Relaxed structures: Fm-3m ThGe(100) on P42/mnm TiO2(100)

3 cells of ThGe(100) on 4 of TiO2(100), with [001] along [001]; the film is strained by +0.7% and −2.6% in the plane and +0.4% along its normal. The learned potential PET-MAD placed the film on the substrate, for up to three pairs of terminations. DFT then relaxed up to 6 Å on each side of the interface, with the rest of the substrate held and the rest of the film rigid, and the same atoms of each slab alone.

The interface (12 Ge, 64 O, 12 Th and 32 Ti atoms), relaxed in r2SCAN+rVV10:
120
Lattice="-5.9148 0 0 -2.9574 -9.175 0 0 0 43.2" pbc="T T F"
O -5.917 -7.46 6.813
O -2.959 -7.46 6.813
O -5.917 -2.873 6.813
O -2.959 -2.873 6.813
Ti -7.397 -6.964 7.787
Ti -4.44 -6.964 7.787
Ti -4.44 -2.377 7.787
Ti -1.482 -2.377 7.787
O -5.912 -5.762 8.569
O -2.955 -5.762 8.569
O -5.912 -1.175 8.569
O -2.955 -1.175 8.569
O -7.393 -8.17 9.156
O -4.435 -8.17 9.156
O -4.435 -3.583 9.156
O -1.478 -3.583 9.156
Ti -5.925 -4.62 10.029
Ti -2.967 -4.62 10.029
Ti -5.925 -0.033 10.029
Ti -2.967 -0.033 10.029
O -7.394 -5.435 10.924
O -4.437 -5.435 10.924
O -4.437 -0.848 10.924
O -1.479 -0.848 10.924
O -5.914 -7.725 11.438
O -2.957 -7.725 11.438
O -5.914 -3.138 11.438
O -2.957 -3.138 11.438
Ti -7.393 -6.881 12.343
Ti -4.436 -6.881 12.343
Ti -4.436 -2.294 12.343
Ti -1.479 -2.294 12.343
O -5.915 -5.983 13.241
O -2.957 -5.983 13.241
O -5.915 -1.396 13.241
O -2.957 -1.396 13.241
O -7.393 -8.277 13.739
O -4.436 -8.277 13.739
O -4.436 -3.689 13.739
O -1.479 -3.689 13.739
Ti -5.915 -4.588 14.636
Ti -2.957 -4.588 14.636
Ti -2.957 0 14.636
Ti 0 0 14.636
O -7.394 -5.485 15.534
O -4.436 -5.485 15.534
O -4.436 -0.898 15.534
O -1.479 -0.898 15.534
O -5.915 -7.779 16.032
O -2.957 -7.779 16.032
O -5.915 -3.192 16.032
O -2.957 -3.192 16.032
Ti -7.393 -6.881 16.93
Ti -4.436 -6.881 16.93
Ti -4.436 -2.294 16.93
Ti -1.479 -2.294 16.93
O -5.915 -5.983 17.828
O -2.957 -5.983 17.828
O -5.915 -1.396 17.828
O -2.957 -1.396 17.828
O -7.393 -8.277 18.326
O -4.436 -8.277 18.326
O -4.436 -3.689 18.326
O -1.479 -3.689 18.326
Ti -5.915 -4.588 19.224
Ti -2.957 -4.588 19.224
Ti -2.957 0 19.224
Ti 0 0 19.224
O -4.437 -5.479 20.117
O -7.394 -5.44 20.156
O -4.437 -0.887 20.209
O -1.48 -0.887 20.172
O -5.954 -7.749 20.602
O -2.917 -7.749 20.604
O -5.879 -3.196 20.707
O -2.998 -3.195 20.705
Ti -4.433 -6.909 21.44
Ti -7.387 -6.832 21.445
Ti -4.437 -2.264 21.539
Ti -1.478 -2.349 21.557
O -5.919 -5.931 22.427
O -2.955 -5.931 22.429
O -5.945 -1.359 22.573
O -2.932 -1.354 22.569
O -4.436 -8.255 22.743
O -7.397 -8.097 23.042
O -1.493 -3.654 22.964
O -4.432 -3.596 23.198
Ti -5.933 -9.123 23.725
Ti -2.943 -9.128 23.728
Ti -2.951 -4.683 23.749
Ti -5.831 -4.756 23.823
O -4.445 -5.702 24.696
O -4.435 -0.653 24.829
O -4.441 -8.89 25.008
O -7.386 -5.002 24.977
Th -4.429 -7.239 26.743
Th -4.434 -1.177 27.061
Ge -7.382 -7.344 27.212
Th -1.474 -4.287 27.195
Ge -4.431 -4.148 27.195
Ge -1.469 -1.343 27.269
Ge -4.43 -7.266 30.139
Th -7.387 -7.284 30.172
Th -4.432 -4.226 30.194
Ge -1.475 -4.231 30.247
Ge -4.427 -1.16 30.223
Th -1.471 -1.13 30.202
Ge -7.39 -7.28 33.232
Th -4.43 -7.282 33.214
Ge -4.433 -4.221 33.232
Th -1.472 -4.223 33.214
Th -4.43 -1.165 33.214
Ge -1.475 -1.163 33.232
Th -7.386 -7.284 36.169
Th -4.429 -4.226 36.169
Th -1.471 -1.167 36.169
Ge -4.427 -7.281 36.352
Ge -1.469 -4.223 36.352
Ge -4.427 -1.164 36.352

The strained slab of Fm-3m ThGe(100) alone (12 Ge and 12 Th atoms), relaxed in r2SCAN+rVV10:
24
Lattice="-5.9148 0 0 -2.9574 -9.175 0 0 0 22.4" pbc="T T F"
Ge -7.378 -7.28 6.592
Ge -4.421 -4.222 6.592
Ge -1.463 -1.163 6.592
Th -4.421 -7.281 6.735
Th -1.464 -4.223 6.735
Th -4.421 -1.164 6.735
Th -7.378 -7.281 9.666
Ge -4.42 -7.28 9.681
Th -4.42 -4.223 9.666
Ge -1.463 -4.222 9.681
Ge -4.42 -1.164 9.681
Th -1.463 -1.164 9.666
Ge -7.379 -7.28 12.711
Th -4.418 -7.282 12.692
Ge -4.421 -4.222 12.711
Th -1.461 -4.224 12.692
Th -4.418 -1.165 12.692
Ge -1.464 -1.163 12.711
Th -7.375 -7.284 15.648
Th -4.417 -4.226 15.648
Th -1.46 -1.168 15.648
Ge -4.415 -7.281 15.831
Ge -1.458 -4.223 15.831
Ge -4.415 -1.165 15.831
